Relaxed crystal structures

NaRhF4 (Cmmm), relaxed in r2SCAN+rVV10:
{"group": "Cmmm", "cell": {"a": 6.943, "b": 7.123, "c": 3.132}, "sites": [["Na", "2a", 0, 0, 0], ["Rh", "2c", 0.5, 0, 0.5], ["F", "4h", 0.2183, 0, 0.5], ["F", "4i", 0, 0.3234, 0]]}

NaF (Fm-3m), relaxed in r2SCAN+rVV10:
{"group": "Fm-3m", "cell": {"a": 4.57}, "sites": [["Na", "4a", 0, 0, 0], ["F", "4b", 0.5, 0.5, 0.5]]}

NaAgTiF6 (P312), relaxed in r2SCAN+rVV10:
{"group": "P312", "cell": {"a": 5.451, "c": 4.678}, "sites": [["Ti", "1a", 0, 0, 0], ["Na", "1f", "2/3", "1/3", 0.5], ["Ag", "1d", "1/3", "2/3", 0.5], ["F", "6l", 0.2903, 0.0164, 0.2295]]}

NaCdF3 (R3c), relaxed in r2SCAN+rVV10:
{"group": "R3c", "cell": {"a": 5.706, "c": 14.845}, "sites": [["Cd", "6a", 0, 0, 0], ["Na", "6a", 0, 0, 0.288], ["F", "18b", 0.0432, 0.3657, 0.0644]]}

Na2Ba3Te2F4 (I4/mmm), relaxed in r2SCAN+rVV10:
{"group": "I4/mmm", "cell": {"a": 4.531, "c": 26.719}, "sites": [["Ba", "2a", 0, 0, 0], ["Ba", "4e", 0, 0, 0.392], ["F", "8g", 0, 0.5, 0.0547], ["Te", "4e", 0, 0, 0.1736], ["Na", "4d", 0, 0.5, 0.25]]}

Na2Ba2TeF4 (Cmmm), relaxed in r2SCAN+rVV10:
{"group": "Cmmm", "cell": {"a": 4.499, "b": 18.346, "c": 4.455}, "sites": [["Te", "2a", 0, 0, 0], ["Ba", "4j", 0, 0.3933, 0.5], ["Na", "4i", 0, 0.1952, 0], ["F", "4i", 0, 0.3171, 0], ["F", "4j", 0, 0.1771, 0.5]]}

Cs2NaScF6 (Fm-3m), relaxed in r2SCAN+rVV10:
{"group": "Fm-3m", "cell": {"a": 8.749}, "sites": [["Sc", "4a", 0, 0, 0], ["Na", "4b", 0.5, 0.5, 0.5], ["Cs", "8c", 0.25, 0.25, 0.25], ["F", "24e", 0.2318, 0, 0]]}

Na2Ba3Po2F4 (I4/mmm), relaxed in r2SCAN+rVV10:
{"group": "I4/mmm", "cell": {"a": 4.576, "c": 27.08}, "sites": [["Ba", "2a", 0, 0, 0], ["Ba", "4e", 0, 0, 0.3947], ["F", "8g", 0, 0.5, 0.0535], ["Po", "4e", 0, 0, 0.1716], ["Na", "4d", 0, 0.5, 0.25]]}

Na2Ba2TeF4 (Cmmm), relaxed in r2SCAN:
{"group": "Cmmm", "cell": {"a": 4.51, "b": 18.79, "c": 4.447}, "sites": [["Te", "2a", 0, 0, 0], ["Ba", "4j", 0, 0.3945, 0.5], ["Na", "4i", 0, 0.1966, 0], ["F", "4i", 0, 0.3171, 0], ["F", "4j", 0, 0.1745, 0.5]]}
